Relaxed structures from a DFT study of gaseous RuH(PF3)2; name: hydridobis(trifluorophosphine)ruthenium

They can include metastable forms and fragments. An ion may have rearranged or come apart. Learned potentials proposed many of the starting structures.

The neutral form of RuH(PF3)2 (6 F, 1 H, 2 P and 1 Ru atoms, doublet), relaxed in ωB97X-D3(BJ):
10
pbc="F F F"
Ru -0.591 -0.857 1.018
H -1.773 -0.405 0.127
F -0.166 2.004 -0.268
P -0.132 1.231 1.089
F 1.299 1.69 1.552
F -0.961 2.279 1.922
F 1.868 -1.664 -0.896
P 0.322 -1.378 -0.843
F -0.142 -2.598 -1.724
F 0.275 -0.303 -1.976

The cation of RuH(PF3)2 (6 F, 1 H, 2 P and 1 Ru atoms, charge +1, singlet), relaxed in ωB97X-D3(BJ):
10
pbc="F F F"
Ru -0.817 -0.844 0.943
H -1.843 -0.28 -0.049
F -0.22 2.006 -0.291
P -0.085 1.156 0.975
F 1.396 1.372 1.322
F -0.79 2.029 2.025
F 1.852 -1.329 -0.664
P 0.325 -1.238 -0.81
F -0.015 -2.592 -1.451
F 0.197 -0.281 -1.999

The anion of RuH(PF3)2 (6 F, 1 H, 2 P and 1 Ru atoms, charge -1, singlet), relaxed in ωB97X-D3(BJ):
10
pbc="F F F"
Ru -0.353 -0.761 0.936
H -1.632 -0.358 0.128
F -0.098 2.185 -0.108
P -0.151 1.301 1.226
F 1.19 1.953 1.849
F -1.131 2.375 1.955
F 1.862 -1.895 -1.147
P 0.31 -1.524 -0.897
F -0.228 -2.762 -1.808
F 0.229 -0.514 -2.136
